Relaxed structures from a DFT study of MgCp2 adsorbed on bare Co(0001)

They can include metastable forms and reference structures, such as a clean host or a free molecule. Learned potentials proposed many of the starting structures, and made any amorphous part.

A slab (C10Co64H10Mg, net moment 115 μB), relaxed in r2SCAN+rVV10 with the first 32 atoms held:
85
Lattice="9.8533 0 0 -4.9267 8.5332 0 0 0 27" pbc="T T F"
Co 0 1.422 5
Co 2.463 1.422 5
Co 4.927 1.422 5
Co 7.39 1.422 5
Co -1.232 3.555 5
Co 1.232 3.555 5
Co 3.695 3.555 5
Co 6.158 3.555 5
Co -2.463 5.689 5
Co 0 5.689 5
Co 2.463 5.689 5
Co 4.927 5.689 5
Co -3.695 7.822 5
Co -1.232 7.822 5
Co 1.232 7.822 5
Co 3.695 7.822 5
Co 1.232 0.711 7.001
Co 3.695 0.711 7.001
Co 6.158 0.711 7.001
Co 8.622 0.711 7.001
Co 0 2.844 7.001
Co 2.463 2.844 7.001
Co 4.927 2.844 7.001
Co 7.39 2.844 7.001
Co -1.232 4.978 7.001
Co 1.232 4.978 7.001
Co 3.695 4.978 7.001
Co 6.158 4.978 7.001
Co -2.463 7.111 7.001
Co 0 7.111 7.001
Co 2.463 7.111 7.001
Co 4.927 7.111 7.001
Co 6.119 3.586 9.041
Co -0.034 5.708 9.048
Co 2.419 5.709 9.049
Co 1.19 7.853 9.038
Co 4.881 1.445 9.066
Co 7.353 1.443 9.063
Co -0.031 1.453 9.098
Co 2.413 1.452 9.101
Co -1.255 3.575 9.066
Co 1.193 3.566 9.133
Co 3.641 3.575 9.065
Co -2.503 5.714 9.053
Co 4.885 5.714 9.053
Co -3.735 7.864 9.073
Co -1.277 7.856 9.055
Co 3.66 7.854 9.05
Co 3.692 0.731 11.03
Co 6.125 0.72 10.997
Co 8.556 0.729 11.026
Co 4.914 2.877 10.959
Co 7.337 2.874 10.958
Co -1.264 5.012 10.971
Co 1.198 5.038 11.034
Co 3.661 5.012 10.974
Co 6.124 5.003 10.984
Co -2.486 7.118 10.97
Co -0.037 7.136 10.954
Co 2.433 7.136 10.951
Co 4.881 7.118 10.971
Co 1.194 0.696 11.082
Co -0.072 2.882 11.106
Co 2.469 2.883 11.1
C 0.045 1.625 13.034
C 2.375 1.628 13.018
C 1.211 0.767 13.088
C 0.481 3.004 13.108
C 1.939 3.004 13.101
H 3.368 1.298 13.317
H 8.91 1.295 13.344
Mg 1.216 7.486 13.262
H 2.537 3.795 13.536
H -3.71 8.309 13.523
H -0.11 3.794 13.553
C 6.549 0.176 15.217
H 6.855 1.212 15.191
C 2.482 7.583 15.227
H 3.562 7.605 15.206
H 4.324 0.322 15.312
H 2.034 5.4 15.338
C 1.676 6.417 15.288
C 0.317 6.824 15.316
C 0.285 8.241 15.273
H -0.542 6.172 15.382

A slab (C10Co64H10Mg, net moment 115 μB), relaxed in r2SCAN+rVV10 with the first 32 atoms held:
85
Lattice="9.8533 0 0 -4.9267 8.5332 0 0 0 27" pbc="T T F"
Co 0 1.422 5
Co 2.463 1.422 5
Co 4.927 1.422 5
Co 7.39 1.422 5
Co -1.232 3.555 5
Co 1.232 3.555 5
Co 3.695 3.555 5
Co 6.158 3.555 5
Co -2.463 5.689 5
Co 0 5.689 5
Co 2.463 5.689 5
Co 4.927 5.689 5
Co -3.695 7.822 5
Co -1.232 7.822 5
Co 1.232 7.822 5
Co 3.695 7.822 5
Co 1.232 0.711 7.001
Co 3.695 0.711 7.001
Co 6.158 0.711 7.001
Co 8.622 0.711 7.001
Co 0 2.844 7.001
Co 2.463 2.844 7.001
Co 4.927 2.844 7.001
Co 7.39 2.844 7.001
Co -1.232 4.978 7.001
Co 1.232 4.978 7.001
Co 3.695 4.978 7.001
Co 6.158 4.978 7.001
Co -2.463 7.111 7.001
Co 0 7.111 7.001
Co 2.463 7.111 7.001
Co 4.927 7.111 7.001
Co 3.656 3.586 9.042
Co -2.496 5.709 9.048
Co -0.042 5.709 9.049
Co -1.272 7.853 9.038
Co 2.418 1.446 9.066
Co 4.891 1.444 9.063
Co -0.051 1.454 9.109
Co 7.359 1.452 9.091
Co -1.267 3.567 9.132
Co 1.179 3.574 9.067
Co 6.136 3.576 9.064
Co 2.424 5.713 9.052
Co 4.889 5.716 9.054
Co -3.739 7.857 9.055
Co 1.198 7.854 9.051
Co 3.658 7.864 9.073
Co 1.232 0.735 11.03
Co 3.663 0.721 10.996
Co 6.096 0.725 11.027
Co 2.452 2.877 10.961
Co 4.876 2.874 10.957
Co -1.259 5.038 11.033
Co 1.202 5.012 10.974
Co 3.664 5.003 10.984
Co 6.129 5.012 10.969
Co -2.498 7.136 10.953
Co -0.029 7.136 10.953
Co 2.42 7.115 10.969
Co 4.906 7.123 10.973
Co 8.583 0.696 11.082
Co 0.012 2.886 11.112
Co 7.322 2.88 11.092
C 7.452 1.57 13.002
C 8.666 0.784 13.088
C -0.076 1.716 13.056
C 7.802 2.974 13.095
C -0.597 3.06 13.114
H 6.479 1.181 13.297
Mg -1.234 7.522 13.261
H 0.926 1.446 13.379
H 7.154 3.72 13.537
H -0.057 3.897 13.541
H 3.793 8.33 13.528
H -3.556 7.382 15.225
C -2.477 7.453 15.238
C 3.208 0.117 15.254
H 5.412 0.454 15.336
H 2.813 1.123 15.265
H -1.839 5.314 15.278
H 0.66 6.307 15.324
C -1.572 6.36 15.259
C -0.254 6.883 15.288
C -0.345 8.298 15.285

A slab (C10Co64H10Mg, net moment 115 μB), relaxed in r2SCAN+rVV10 with the first 32 atoms held:
85
Lattice="9.8533 0 0 -4.9267 8.5332 0 0 0 27" pbc="T T F"
Co 0 1.422 5
Co 2.463 1.422 5
Co 4.927 1.422 5
Co 7.39 1.422 5
Co -1.232 3.555 5
Co 1.232 3.555 5
Co 3.695 3.555 5
Co 6.158 3.555 5
Co -2.463 5.689 5
Co 0 5.689 5
Co 2.463 5.689 5
Co 4.927 5.689 5
Co -3.695 7.822 5
Co -1.232 7.822 5
Co 1.232 7.822 5
Co 3.695 7.822 5
Co 1.232 0.711 7.001
Co 3.695 0.711 7.001
Co 6.158 0.711 7.001
Co 8.622 0.711 7.001
Co 0 2.844 7.001
Co 2.463 2.844 7.001
Co 4.927 2.844 7.001
Co 7.39 2.844 7.001
Co -1.232 4.978 7.001
Co 1.232 4.978 7.001
Co 3.695 4.978 7.001
Co 6.158 4.978 7.001
Co -2.463 7.111 7.001
Co 0 7.111 7.001
Co 2.463 7.111 7.001
Co 4.927 7.111 7.001
Co -0.032 1.454 9.048
Co 7.349 1.453 9.038
Co -2.502 5.718 9.042
Co 1.199 7.842 9.05
Co 3.654 7.84 9.046
Co 2.426 1.463 9.072
Co 4.884 1.455 9.056
Co -1.267 3.575 9.065
Co 1.201 3.585 9.095
Co 3.645 3.586 9.103
Co 6.115 3.578 9.067
Co -0.023 5.708 9.065
Co 2.427 5.699 9.133
Co 4.874 5.707 9.068
Co -3.735 7.846 9.053
Co -1.269 7.847 9.053
Co 8.595 0.735 10.944
Co 1.187 0.715 10.97
Co 3.673 0.719 10.97
Co 6.125 0.736 10.958
Co -0.063 2.859 11.029
Co 4.925 2.865 11.028
Co 7.359 2.851 11
Co -1.282 5.006 10.958
Co 6.147 5.009 10.961
Co -2.496 7.135 10.984
Co -0.031 7.144 10.969
Co 4.894 7.145 10.976
Co 2.432 7.17 11.033
Co 2.427 2.827 11.079
Co 1.165 5.013 11.097
Co 3.705 5.016 11.111
C 1.293 3.731 13.009
C 3.623 3.774 13.041
C 2.473 2.893 13.085
C 1.705 5.118 13.097
C 3.162 5.141 13.117
Mg 7.453 1.058 13.263
H 0.307 3.385 13.31
H 4.617 3.458 13.348
H 2.486 1.901 13.519
H 1.092 5.894 13.537
H 3.739 5.946 13.557
H 5.136 0.869 15.228
C 6.212 0.963 15.24
C 8.447 0.443 15.292
C 8.325 1.855 15.285
C 6.945 2.177 15.254
H -0.713 2.562 15.335
H 6.528 3.174 15.261
H 1.971 7.373 15.288
C 2.215 8.425 15.263
H 4.446 8.419 15.329

A slab (C10Co64H10Mg, net moment 114.9 μB), relaxed in r2SCAN+rVV10 with the first 32 atoms held:
85
Lattice="9.8533 0 0 -4.9267 8.5332 0 0 0 27" pbc="T T F"
Co 0 1.422 5
Co 2.463 1.422 5
Co 4.927 1.422 5
Co 7.39 1.422 5
Co -1.232 3.555 5
Co 1.232 3.555 5
Co 3.695 3.555 5
Co 6.158 3.555 5
Co -2.463 5.689 5
Co 0 5.689 5
Co 2.463 5.689 5
Co 4.927 5.689 5
Co -3.695 7.822 5
Co -1.232 7.822 5
Co 1.232 7.822 5
Co 3.695 7.822 5
Co 1.232 0.711 7.001
Co 3.695 0.711 7.001
Co 6.158 0.711 7.001
Co 8.622 0.711 7.001
Co 0 2.844 7.001
Co 2.463 2.844 7.001
Co 4.927 2.844 7.001
Co 7.39 2.844 7.001
Co -1.232 4.978 7.001
Co 1.232 4.978 7.001
Co 3.695 4.978 7.001
Co 6.158 4.978 7.001
Co -2.463 7.111 7.001
Co 0 7.111 7.001
Co 2.463 7.111 7.001
Co 4.927 7.111 7.001
Co 4.883 1.453 9.045
Co 6.108 3.577 9.043
Co -0.042 1.426 9.12
Co 2.404 1.439 9.065
Co 7.366 1.436 9.069
Co -1.273 3.58 9.052
Co 1.183 3.582 9.051
Co 3.65 3.581 9.052
Co -2.508 5.716 9.057
Co -0.045 5.715 9.057
Co 2.417 5.718 9.051
Co 4.881 5.732 9.065
Co -1.278 7.846 9.057
Co 1.19 7.845 9.051
Co -3.745 7.851 9.086
Co 3.672 7.859 9.125
Co 3.679 0.74 10.96
Co 6.096 0.741 10.96
Co -0.052 2.891 10.989
Co 2.429 2.878 10.966
Co 4.881 2.869 10.992
Co 7.329 2.885 10.959
Co -1.27 5.001 10.98
Co 1.19 5.001 10.981
Co 3.649 4.99 10.966
Co 6.122 4.975 10.959
Co -2.476 7.114 11.002
Co -0.04 7.132 10.98
Co 2.401 7.131 10.986
Co 1.235 0.743 11.078
Co 4.901 7.089 11.086
Co 8.518 0.777 11.15
C -3.933 7.909 12.979
C 0.914 0.841 13.095
C -0.516 1.196 13.105
C 4.561 7.355 13.094
C 3.627 8.497 13.119
H -3.041 7.345 13.257
H -0.885 2.164 13.428
H 1.708 1.475 13.474
H 4.327 6.367 13.476
H 2.6 8.422 13.461
Mg -4.905 8.527 15.032
H 2.111 1.044 16.939
H -3.133 6.908 16.861
C -3.925 7.64 16.912
C 8.772 0.065 17.047
C 1.169 0.515 16.953
C -0.118 1.108 17.036
H 4.087 6.38 16.972
C 4.538 7.362 16.971
H 7.702 0.19 17.119
H -0.328 2.166 17.099

A slab (C10Co64H10Mg, net moment 115.4 μB), relaxed in r2SCAN+rVV10 with the first 32 atoms held:
85
Lattice="9.8533 0 0 -4.9267 8.5332 0 0 0 27" pbc="T T F"
Co 0 1.422 5
Co 2.463 1.422 5
Co 4.927 1.422 5
Co 7.39 1.422 5
Co -1.232 3.555 5
Co 1.232 3.555 5
Co 3.695 3.555 5
Co 6.158 3.555 5
Co -2.463 5.689 5
Co 0 5.689 5
Co 2.463 5.689 5
Co 4.927 5.689 5
Co -3.695 7.822 5
Co -1.232 7.822 5
Co 1.232 7.822 5
Co 3.695 7.822 5
Co 1.232 0.711 7.001
Co 3.695 0.711 7.001
Co 6.158 0.711 7.001
Co 8.622 0.711 7.001
Co 0 2.844 7.001
Co 2.463 2.844 7.001
Co 4.927 2.844 7.001
Co 7.39 2.844 7.001
Co -1.232 4.978 7.001
Co 1.232 4.978 7.001
Co 3.695 4.978 7.001
Co 6.158 4.978 7.001
Co -2.463 7.111 7.001
Co 0 7.111 7.001
Co 2.463 7.111 7.001
Co 4.927 7.111 7.001
Co 2.415 1.432 9.046
Co 4.885 1.447 9.05
Co -1.292 3.583 9.03
Co 1.194 3.603 9.043
Co -2.508 5.716 9.034
Co -1.266 7.849 9.04
Co 1.204 7.841 9.049
Co -0.023 1.428 9.072
Co 7.365 1.442 9.064
Co 3.67 3.6 9.06
Co 6.116 3.575 9.053
Co -0.024 5.699 9.084
Co 2.417 5.691 9.132
Co 4.862 5.725 9.086
Co 3.643 7.841 9.091
Co -3.737 7.855 9.092
Co 2.433 2.839 10.911
Co -0.048 2.9 10.912
Co -0.053 7.147 10.945
Co 3.662 0.746 10.981
Co 6.127 0.731 10.963
Co 8.598 0.769 11.029
Co 4.89 2.858 10.977
Co 7.357 2.87 10.979
Co -1.271 4.987 10.972
Co 6.124 4.996 10.957
Co -2.459 7.105 10.952
Co 2.411 7.12 11.023
Co 4.926 7.168 11.017
Co 1.202 0.738 11.145
Co 3.66 4.962 11.115
Co 1.158 4.981 11.186
H 2.547 7.059 12.847
H 4.972 7.145 12.868
C 2.378 5.957 12.966
C -4.671 8.204 13.138
Mg 1.177 2.642 13.187
H 4.481 5.234 13.409
C 3.414 5.11 13.523
H 0.22 6.106 13.548
H 8.048 0.483 13.557
C 1.144 5.548 13.588
H -2.493 7.987 13.615
C 9.111 0.496 13.765
C -3.425 8.511 13.781
C 2.821 4.231 14.439
C 1.435 4.515 14.508
C -0.122 1.287 14.732
C 1.271 0.957 14.76
H 3.359 3.508 15.037
H 0.735 4.117 15.234
H -0.628 1.978 15.393
H 2.002 1.321 15.47

A slab (C10Co64H10Mg, net moment 115 μB), relaxed in r2SCAN+rVV10 with the first 32 atoms held:
85
Lattice="9.8533 0 0 -4.9267 8.5332 0 0 0 27" pbc="T T F"
Co 0 1.422 5
Co 2.463 1.422 5
Co 4.927 1.422 5
Co 7.39 1.422 5
Co -1.232 3.555 5
Co 1.232 3.555 5
Co 3.695 3.555 5
Co 6.158 3.555 5
Co -2.463 5.689 5
Co 0 5.689 5
Co 2.463 5.689 5
Co 4.927 5.689 5
Co -3.695 7.822 5
Co -1.232 7.822 5
Co 1.232 7.822 5
Co 3.695 7.822 5
Co 1.232 0.711 7.001
Co 3.695 0.711 7.001
Co 6.158 0.711 7.001
Co 8.622 0.711 7.001
Co 0 2.844 7.001
Co 2.463 2.844 7.001
Co 4.927 2.844 7.001
Co 7.39 2.844 7.001
Co -1.232 4.978 7.001
Co 1.232 4.978 7.001
Co 3.695 4.978 7.001
Co 6.158 4.978 7.001
Co -2.463 7.111 7.001
Co 0 7.111 7.001
Co 2.463 7.111 7.001
Co 4.927 7.111 7.001
Co 6.119 3.586 9.041
Co -0.034 5.708 9.049
Co 2.42 5.708 9.048
Co 1.19 7.853 9.038
Co 3.66 7.854 9.05
Co 4.881 1.445 9.066
Co 7.353 1.443 9.064
Co -0.031 1.453 9.098
Co 2.413 1.452 9.101
Co -1.255 3.575 9.066
Co 1.193 3.566 9.134
Co 3.64 3.575 9.066
Co -2.503 5.715 9.053
Co 4.885 5.714 9.053
Co -3.735 7.864 9.073
Co -1.277 7.856 9.054
Co 2.434 7.136 10.949
Co 3.692 0.731 11.029
Co 6.124 0.719 10.998
Co 8.556 0.729 11.026
Co 4.913 2.877 10.959
Co 7.337 2.874 10.958
Co -1.264 5.012 10.971
Co 1.198 5.038 11.036
Co 3.661 5.012 10.975
Co 6.123 5.002 10.984
Co -2.486 7.119 10.97
Co -0.037 7.135 10.953
Co 4.881 7.118 10.971
Co 1.194 0.696 11.082
Co -0.072 2.882 11.104
Co 2.469 2.883 11.101
C 0.045 1.62 13.031
C 2.375 1.633 13.021
C 1.214 0.767 13.088
C 0.475 3.001 13.107
C 1.932 3.007 13.102
H 3.369 1.309 13.321
H 8.91 1.286 13.34
Mg 1.22 7.452 13.261
H 2.525 3.801 13.538
H -3.703 8.309 13.523
H -0.12 3.788 13.553
C 6.46 0.188 15.203
H 6.682 1.245 15.163
C 2.48 7.667 15.221
H 3.555 7.776 15.198
H 4.23 0.154 15.3
C 1.771 6.442 15.296
C 0.385 6.738 15.324
C 0.238 8.147 15.267
H 2.211 5.457 15.355
H -0.419 6.021 15.401

A slab (C10Co64H10Mg, net moment 115 μB), relaxed in r2SCAN+rVV10 with the first 32 atoms held:
85
Lattice="9.8533 0 0 -4.9267 8.5332 0 0 0 27" pbc="T T F"
Co 0 1.422 5
Co 2.463 1.422 5
Co 4.927 1.422 5
Co 7.39 1.422 5
Co -1.232 3.555 5
Co 1.232 3.555 5
Co 3.695 3.555 5
Co 6.158 3.555 5
Co -2.463 5.689 5
Co 0 5.689 5
Co 2.463 5.689 5
Co 4.927 5.689 5
Co -3.695 7.822 5
Co -1.232 7.822 5
Co 1.232 7.822 5
Co 3.695 7.822 5
Co 1.232 0.711 7.001
Co 3.695 0.711 7.001
Co 6.158 0.711 7.001
Co 8.622 0.711 7.001
Co 0 2.844 7.001
Co 2.463 2.844 7.001
Co 4.927 2.844 7.001
Co 7.39 2.844 7.001
Co -1.232 4.978 7.001
Co 1.232 4.978 7.001
Co 3.695 4.978 7.001
Co 6.158 4.978 7.001
Co -2.463 7.111 7.001
Co 0 7.111 7.001
Co 2.463 7.111 7.001
Co 4.927 7.111 7.001
Co 7.343 1.442 9.042
Co 1.183 3.576 9.038
Co 3.655 3.583 9.05
Co 2.429 5.709 9.048
Co -0.038 1.444 9.063
Co 2.417 1.437 9.052
Co 4.883 1.446 9.053
Co -1.276 3.584 9.066
Co 6.114 3.594 9.068
Co -2.517 5.718 9.107
Co -0.053 5.711 9.054
Co 4.898 5.716 9.133
Co -3.737 7.835 9.093
Co -1.288 7.835 9.073
Co 1.188 7.843 9.054
Co 3.665 7.833 9.064
Co 3.668 0.748 10.97
Co 6.118 0.728 10.984
Co 8.568 0.743 10.956
Co 1.185 0.76 11.029
Co 7.354 2.841 10.962
Co -0.026 2.87 10.996
Co 2.426 2.858 10.954
Co 4.88 2.855 10.975
Co -1.253 4.969 11.029
Co 1.191 4.998 10.952
Co 3.627 4.974 11.034
Co -0.021 7.126 10.972
Co 2.417 7.122 10.969
Co 6.126 4.951 11.112
Co -2.471 7.153 11.081
Co 4.858 7.155 11.093
C -3.817 7.706 13.005
C 5.687 5.393 13.114
C -2.744 5.638 13.051
C 5.013 6.684 13.097
C -2.519 7.07 13.088
H 0.942 0.208 13.299
Mg 1.492 3.722 13.262
H -1.996 4.918 13.37
H 5.25 4.501 13.547
H 4.039 6.855 13.538
H -1.643 7.534 13.525
H -0.819 3.412 15.237
C 0.248 3.581 15.24
C 0.898 4.84 15.226
H 0.414 5.806 15.204
H 1.07 1.509 15.342
C 1.246 2.574 15.288
C 2.512 3.211 15.304
C 2.297 4.612 15.266
H 3.064 5.372 15.293
H 3.471 2.715 15.355

The free adsorbate (C10H10Mg), relaxed in r2SCAN+rVV10:
21
C10H10Mg
Mg 0.002 -0.002 -0.012
C 1.44 1.663 0.73
C 0.113 2.142 0.875
C -0.462 2.238 -0.418
C 0.51 1.819 -1.362
C 1.685 1.464 -0.652
H 2.144 1.493 1.531
H -0.371 2.401 1.805
H -1.459 2.583 -0.645
H 0.383 1.79 -2.434
H 2.61 1.116 -1.089
C -1.404 -1.517 1.047
C -1.704 -1.543 -0.338
C -0.557 -2.014 -1.026
C 0.451 -2.28 -0.065
C -0.072 -1.972 1.216
H -2.077 -1.215 1.837
H -2.645 -1.264 -0.789
H -0.472 -2.16 -2.093
H 1.44 -2.662 -0.272
H 0.448 -2.079 2.156

A slab (C10Co64H10Mg, net moment 102.9 μB), relaxed in rev-vdW-DF2 with the first 32 atoms held:
85
Lattice="9.8918 0 0 -4.9459 8.5665 0 0 0 27.1053" pbc="T T F"
Co 0 1.428 5.019
Co 2.473 1.428 5.019
Co 4.946 1.428 5.019
Co 7.419 1.428 5.019
Co -1.237 3.569 5.019
Co 1.237 3.569 5.019
Co 3.709 3.569 5.019
Co 6.182 3.569 5.019
Co -2.473 5.711 5.019
Co 0 5.711 5.019
Co 2.473 5.711 5.019
Co 4.946 5.711 5.019
Co -3.709 7.853 5.019
Co -1.237 7.853 5.019
Co 1.237 7.853 5.019
Co 3.709 7.853 5.019
Co 1.237 0.714 7.028
Co 3.709 0.714 7.028
Co 6.182 0.714 7.028
Co 8.656 0.714 7.028
Co 0 2.855 7.028
Co 2.473 2.855 7.028
Co 4.946 2.855 7.028
Co 7.419 2.855 7.028
Co -1.237 4.997 7.028
Co 1.237 4.997 7.028
Co 3.709 4.997 7.028
Co 6.182 4.997 7.028
Co -2.473 7.139 7.028
Co 0 7.139 7.028
Co 2.473 7.139 7.028
Co 4.946 7.139 7.028
Co -1.249 3.566 9.034
Co -1.229 7.852 9.047
Co 0.012 1.401 9.083
Co 2.463 1.408 9.056
Co 4.951 1.424 9.058
Co 7.437 1.42 9.078
Co 1.243 3.587 9.055
Co 3.729 3.58 9.052
Co 6.185 3.563 9.063
Co -2.47 5.707 9.051
Co 0.016 5.698 9.073
Co 2.476 5.693 9.097
Co 4.935 5.717 9.09
Co 1.251 7.847 9.058
Co -3.712 7.855 9.076
Co 3.701 7.852 9.099
Co 2.49 2.837 10.927
Co -0.023 2.888 10.926
Co 3.716 0.719 11.001
Co 6.177 0.715 10.99
Co 4.954 2.84 11.002
Co 7.416 2.865 11.005
Co -1.244 4.984 10.999
Co 6.193 4.989 10.995
Co -2.44 7.114 10.973
Co 2.44 7.108 11.021
Co -0.03 7.151 10.969
Co 4.976 7.165 11.027
Co 1.265 0.711 11.13
Co 8.666 0.756 11.089
Co 3.702 4.95 11.083
Co 1.214 4.992 11.143
H 2.499 7.09 12.827
H 4.93 7.146 12.824
C 2.322 5.981 12.966
C 5.09 8.259 12.969
Mg 1.218 2.816 13.15
H 7.91 0.405 13.382
H 4.437 5.242 13.386
C 8.982 0.511 13.547
C 3.362 5.143 13.54
C 1.365 0.075 13.645
C 1.092 5.605 13.628
H 0.154 6.153 13.556
H -2.635 8.109 13.567
C -0.343 1.348 14.522
C 2.778 4.302 14.504
C 1.052 1.06 14.613
C 1.386 4.604 14.586
H 3.324 3.598 15.13
H -0.9 2.042 15.151
H 0.688 4.231 15.337
H 1.74 1.436 15.372

A slab (C10Co64H10Mg, net moment 105.7 μB), relaxed in vdW-DF2 with the first 32 atoms held:
85
Lattice="10.2031 0 0 -5.1016 8.8362 0 0 0 27.9585" pbc="T T F"
Co 0 1.472 5.178
Co 2.55 1.472 5.178
Co 5.102 1.472 5.178
Co 7.652 1.472 5.178
Co -1.276 3.681 5.178
Co 1.276 3.681 5.178
Co 3.826 3.681 5.178
Co 6.377 3.681 5.178
Co -2.55 5.891 5.178
Co 0 5.891 5.178
Co 2.55 5.891 5.178
Co 5.102 5.891 5.178
Co -3.826 8.1 5.178
Co -1.276 8.1 5.178
Co 1.276 8.1 5.178
Co 3.826 8.1 5.178
Co 1.276 0.736 7.249
Co 3.826 0.736 7.249
Co 6.377 0.736 7.249
Co 8.928 0.736 7.249
Co 0 2.945 7.249
Co 2.55 2.945 7.249
Co 5.102 2.945 7.249
Co 7.652 2.945 7.249
Co -1.276 5.155 7.249
Co 1.276 5.155 7.249
Co 3.826 5.155 7.249
Co 6.377 5.155 7.249
Co -2.55 7.363 7.249
Co 0 7.363 7.249
Co 2.55 7.363 7.249
Co 5.102 7.363 7.249
Co 0.01 1.464 9.347
Co 2.564 1.471 9.345
Co -1.272 3.683 9.342
Co 3.835 3.67 9.35
Co 6.385 3.671 9.346
Co -1.271 8.096 9.348
Co 1.287 8.1 9.34
Co 5.115 1.465 9.358
Co 7.668 1.462 9.359
Co 1.29 3.696 9.376
Co -2.531 5.889 9.355
Co 0.025 5.875 9.377
Co 2.545 5.877 9.365
Co 5.111 5.905 9.367
Co -3.83 8.08 9.373
Co 3.855 8.09 9.378
Co 1.297 0.749 11.33
Co -0.016 2.923 11.325
Co 3.838 5.127 11.317
Co 6.392 5.124 11.324
Co -0.001 7.385 11.323
Co 2.554 7.379 11.316
Co 3.832 0.741 11.355
Co 6.388 0.737 11.354
Co 8.947 0.751 11.381
Co 2.55 2.922 11.378
Co 5.108 2.935 11.356
Co 7.656 2.935 11.356
Co -1.268 5.138 11.355
Co -2.539 7.369 11.355
Co 1.283 5.147 11.474
Co 5.107 7.36 11.483
Mg 0.62 1.85 13.743
H 4.853 6.128 13.717
H 1.482 6.376 13.729
C 1.206 5.394 14.087
C 5.116 7.119 14.059
H -1.031 5.525 14.165
H -2.851 7.006 14.172
C -0.127 4.983 14.402
C -3.762 7.541 14.394
H 3.124 7.98 14.611
C 4.201 8.053 14.629
C 2.104 4.454 14.667
H 3.182 4.517 14.662
C -3.852 8.727 15.15
C -0.059 3.797 15.158
C 10.05 0.21 15.303
C 1.34 3.465 15.33
H 2.076 0.376 15.649
H -0.896 3.316 15.644
H 9.638 0.947 15.98
H 1.737 2.732 16.02

The free adsorbate (C10H10Mg), relaxed in rev-vdW-DF2:
21
C10H10Mg
Mg 0 -0.001 0.002
C -0.375 -2.177 -0.748
C -0.608 -1.294 -1.841
C -1.716 -0.466 -1.508
C -2.168 -0.836 -0.211
C -1.339 -1.893 0.259
H 0.396 -2.942 -0.697
H -0.046 -1.267 -2.772
H -2.148 0.306 -2.141
H -3.008 -0.397 0.323
H -1.435 -2.404 1.215
C 1.377 1.862 -0.271
C 0.391 2.189 0.702
C 0.581 1.334 1.824
C 1.683 0.478 1.544
C 2.175 0.804 0.249
H 1.505 2.344 -1.238
H -0.365 2.965 0.611
H -0.006 1.342 2.74
H 2.087 -0.282 2.209
H 3.02 0.337 -0.25

The free adsorbate (C10H10Mg), relaxed in vdW-DF2:
21
C10H10Mg
Mg 0 0 0.001
C -0.399 -2.206 -0.729
C -0.603 -1.338 -1.844
C -1.711 -0.488 -1.545
C -2.192 -0.831 -0.245
C -1.381 -1.892 0.26
H 0.355 -2.974 -0.652
H -0.03 -1.335 -2.758
H -2.123 0.27 -2.193
H -3.03 -0.376 0.26
H -1.498 -2.383 1.214
C 1.368 1.902 -0.257
C 0.394 2.202 0.743
C 0.613 1.326 1.85
C 1.723 0.485 1.534
C 2.189 0.841 0.232
H 1.475 2.4 -1.208
H -0.366 2.966 0.681
H 0.048 1.313 2.769
H 2.145 -0.276 2.172
H 3.025 0.396 -0.286

A slab (C10Co64H10Mg, net moment 102.3 μB), relaxed in rev-vdW-DF2 with the first 32 atoms held:
85
Lattice="9.8918 0 0 -4.9459 8.5665 0 0 0 27.1053" pbc="T T F"
Co 0 1.428 5.019
Co 2.473 1.428 5.019
Co 4.946 1.428 5.019
Co 7.419 1.428 5.019
Co -1.237 3.569 5.019
Co 1.237 3.569 5.019
Co 3.709 3.569 5.019
Co 6.182 3.569 5.019
Co -2.473 5.711 5.019
Co 0 5.711 5.019
Co 2.473 5.711 5.019
Co 4.946 5.711 5.019
Co -3.709 7.853 5.019
Co -1.237 7.853 5.019
Co 1.237 7.853 5.019
Co 3.709 7.853 5.019
Co 1.237 0.714 7.028
Co 3.709 0.714 7.028
Co 6.182 0.714 7.028
Co 8.656 0.714 7.028
Co 0 2.855 7.028
Co 2.473 2.855 7.028
Co 4.946 2.855 7.028
Co 7.419 2.855 7.028
Co -1.237 4.997 7.028
Co 1.237 4.997 7.028
Co 3.709 4.997 7.028
Co 6.182 4.997 7.028
Co -2.473 7.139 7.028
Co 0 7.139 7.028
Co 2.473 7.139 7.028
Co 4.946 7.139 7.028
Co 0.017 1.43 9.104
Co 2.471 1.429 9.062
Co 4.944 1.427 9.058
Co 7.425 1.429 9.061
Co -1.22 3.56 9.07
Co 1.243 3.554 9.104
Co 3.702 3.565 9.067
Co 6.185 3.572 9.057
Co -2.474 5.707 9.058
Co 0.003 5.705 9.061
Co 2.471 5.704 9.059
Co 4.945 5.712 9.065
Co -3.709 7.862 9.067
Co -1.237 7.854 9.057
Co 1.239 7.851 9.052
Co 3.715 7.858 9.059
Co 3.733 0.7 11.026
Co 6.182 0.711 10.99
Co 8.635 0.716 11.025
Co 4.966 2.857 10.991
Co 7.391 2.862 10.992
Co -1.256 5.019 10.992
Co 1.224 5.014 11.026
Co 3.709 5.009 10.996
Co 6.176 5.001 11.011
Co -2.465 7.121 10.992
Co 0.002 7.141 10.989
Co 2.472 7.139 10.986
Co 4.936 7.134 10.996
Co 1.251 0.684 11.073
Co -0.057 2.889 11.121
Co 2.507 2.858 11.072
C 0.905 0.969 13.045
C 2.229 1.576 12.968
C 2.086 3.026 13.043
C -0.072 2.066 13.073
C 0.646 3.316 13.072
H 3.131 1.059 13.314
Mg 1.249 7.831 13.265
H 0.726 0.01 13.538
H -1.076 1.948 13.486
H 2.822 3.665 13.536
H 0.242 4.243 13.486
C 2.485 8.126 15.245
H 3.542 8.386 15.23
C 6.343 0.477 15.277
H 6.42 1.562 15.288
H 2.527 5.885 15.263
C 1.95 6.807 15.263
C 0.532 6.909 15.308
C 0.19 8.291 15.316
H 4.129 0.132 15.379
H -0.171 6.079 15.354
